Relaxed crystal structures

Al4O2(BO4)(BO3) (Cmc21), relaxed in HSE06:
{"group": "Cmc2_1", "cell": {"a": 5.486, "b": 15.288, "c": 7.091}, "sites": [["Al", "8b", 0.2549, 0.125, 0.5], ["Al", "4a", 0, 0.0561, 0.121], ["Al", "4a", 0, 0.2354, 0.227], ["B", "4a", 0, 0.2145, 0.8358], ["B", "4a", 0, 0.5248, 0.1822], ["O", "4a", 0, 0.0921, 0.3546], ["O", "4a", 0, 0.3427, 0.1469], ["O", "4a", 0, 0.1599, 0.6672], ["O", "4a", 0, 0.5798, 0.3284], ["O", "4a", 0, 0.1613, 0.0209], ["O", "8b", 0.2783, 0.9966, 0.1043], ["O", "8b", 0.2778, 0.23, 0.3513]]}

Al4Rh2O9 (P-3c1), relaxed in HSE06:
{"group": "P-3c1", "cell": {"a": 4.871, "c": 13.32}, "sites": [["Al", "4d", "1/3", "2/3", 0.019], ["Al", "4d", "1/3", "2/3", 0.3201], ["Rh", "4c", 0, 0, 0.151], ["O", "6f", 0.3253, 0, 0.25], ["O", "12g", 0.0284, 0.3798, 0.9191]]}

Al4Rh2O9 (P63/mmc), relaxed in HSE06:
{"group": "P6_3/mmc", "cell": {"a": 3.074, "c": 34.939}, "sites": [["Al", "2a", 0, 0, 0], ["Al", "4f", "1/3", "2/3", 0.0812], ["Al", "2d", "1/3", "2/3", 0.75], ["Rh", "4e", 0, 0, 0.1656], ["O", "4f", "1/3", "2/3", 0.0263], ["O", "4e", 0, 0, 0.0813], ["O", "4f", "1/3", "2/3", 0.1366], ["O", "4f", "1/3", "2/3", 0.6946], ["O", "2b", 0, 0, 0.25]]}

Al2Rh4O9 (P-3c1), relaxed in HSE06:
{"group": "P-3c1", "cell": {"a": 4.988, "c": 13.627}, "sites": [["Rh", "4d", "1/3", "2/3", 0.0138], ["Rh", "4d", "1/3", "2/3", 0.3173], ["Al", "4c", 0, 0, 0.1526], ["O", "6f", 0.2873, 0, 0.25], ["O", "12g", 0.028, 0.3476, 0.9139]]}

Ga2Rh4O9 (P-3c1), relaxed in HSE06:
{"group": "P-3c1", "cell": {"a": 5.067, "c": 13.74}, "sites": [["Rh", "4d", "1/3", "2/3", 0.0139], ["Rh", "4d", "1/3", "2/3", 0.3177], ["Ga", "4c", 0, 0, 0.1494], ["O", "6f", 0.2963, 0, 0.25], ["O", "12g", 0.0316, 0.3586, 0.9156]]}

Al2Rh4O9 (P321), relaxed in HSE06:
{"group": "P321", "cell": {"a": 4.983, "c": 13.672}, "sites": [["Al", "2d", "1/3", "2/3", 0.0576], ["Al", "2c", 0, 0, 0.0961], ["Rh", "2d", "1/3", "2/3", 0.7723], ["Rh", "2d", "1/3", "2/3", 0.2535], ["Rh", "2c", 0, 0, 0.3993], ["Rh", "2d", "1/3", "2/3", 0.5724], ["O", "3e", 0.3043, 0, 0], ["O", "6g", 0.6433, 0.962, 0.1538], ["O", "6g", 0.3664, 0.0307, 0.3269], ["O", "3f", 0.6989, 0, 0.5]]}

Sc2Rh4O9 (P-3c1), relaxed in r2SCAN:
{"group": "P-3c1", "cell": {"a": 5.129, "c": 14.464}, "sites": [["Rh", "4d", "1/3", "2/3", 0.0132], ["Rh", "4d", "1/3", "2/3", 0.3217], ["Sc", "4c", 0, 0, 0.1495], ["O", "6f", 0.3099, 0, 0.25], ["O", "12g", 0.0343, 0.3667, 0.9203]]}

Al4Ir2O9 (P-3c1), relaxed in HSE06:
{"group": "P-3c1", "cell": {"a": 4.895, "c": 13.413}, "sites": [["Al", "4d", "1/3", "2/3", 0.0186], ["Al", "4d", "1/3", "2/3", 0.3206], ["Ir", "4c", 0, 0, 0.1502], ["O", "6f", 0.3285, 0, 0.25], ["O", "12g", 0.0282, 0.3828, 0.9197]]}

Al4Rh2O9 (P-3c1), relaxed in r2SCAN:
{"group": "P-3c1", "cell": {"a": 4.889, "c": 13.342}, "sites": [["Al", "4d", "1/3", "2/3", 0.0192], ["Al", "4d", "1/3", "2/3", 0.32], ["Rh", "4c", 0, 0, 0.1507], ["O", "6f", 0.3277, 0, 0.25], ["O", "12g", 0.0284, 0.382, 0.9191]]}

Al4Rh2O9 (C2/m), relaxed in HSE06:
{"group": "C2/m", "cell": {"a": 12.058, "b": 3.003, "c": 17.158, "beta": 102.71}, "sites": [["Al", "4i", 0.0951, 0, 0.2725], ["Al", "4i", 0.0823, 0, 0.5937], ["Al", "4i", 0.088, 0, 0.9335], ["Rh", "4i", 0.3475, 0, 0.2284], ["Al", "4i", 0.3393, 0, 0.5595], ["Rh", "4i", 0.3401, 0, 0.8893], ["O", "4i", 0.1606, 0, 0.0342], ["O", "4i", 0.1615, 0, 0.3743], ["O", "4i", 0.1527, 0, 0.6949], ["O", "4i", 0.1756, 0, 0.1955], ["O", "4i", 0.1736, 0, 0.5228], ["O", "4i", 0.1682, 0, 0.8562], ["O", "4i", 0.4875, 0, 0.0836], ["O", "4i", 0.4985, 0, 0.4222], ["O", "4i", 0.4805, 0, 0.7456]]}

Al4Rh2O9 (P63/mcm), relaxed in HSE06:
{"group": "P6_3/mcm", "cell": {"a": 5.318, "c": 11.639}, "sites": [["Al", "2b", 0, 0, 0], ["Rh", "4d", "1/3", "2/3", 0], ["Al", "6g", 0.333, 0, 0.25], ["O", "12k", 0.3206, 0, 0.0839], ["O", "2a", 0, 0, 0.25], ["O", "4c", "1/3", "2/3", 0.25]]}

Al4Rh2O9 (P6322), relaxed in HSE06:
{"group": "P6_322", "cell": {"a": 5.317, "c": 11.644}, "sites": [["Al", "2c", "1/3", "2/3", 0.25], ["Al", "6g", 0.3335, 0, 0], ["Rh", "2b", 0, 0, 0.25], ["Rh", "2d", "1/3", "2/3", 0.75], ["O", "2a", 0, 0, 0], ["O", "4f", "1/3", "2/3", 0.5019], ["O", "12i", 0.0133, 0.3464, 0.1661]]}

Al4Rh2O9 (C2/m), relaxed in HSE06:
{"group": "C2/m", "cell": {"a": 15.956, "b": 3.073, "c": 12.695, "beta": 114.76}, "sites": [["Al", "2a", 0, 0, 0], ["Al", "2d", 0, 0.5, 0.5], ["Al", "4i", 0.0265, 0, 0.7485], ["Al", "4i", 0.3064, 0, 0.2489], ["Al", "4i", 0.3607, 0, 0.7505], ["Rh", "4i", 0.1636, 0, 0.5], ["Rh", "4i", 0.3366, 0, 0.0001], ["O", "4i", 0.022, 0, 0.4166], ["O", "4i", 0.0752, 0, 0.9167], ["O", "4i", 0.1397, 0, 0.7551], ["O", "4i", 0.1962, 0, 0.2516], ["O", "4i", 0.2496, 0, 0.0827], ["O", "4i", 0.3052, 0, 0.5832], ["O", "4i", 0.3687, 0, 0.4161], ["O", "4i", 0.4217, 0, 0.9156], ["O", "4i", 0.4707, 0, 0.7465]]}
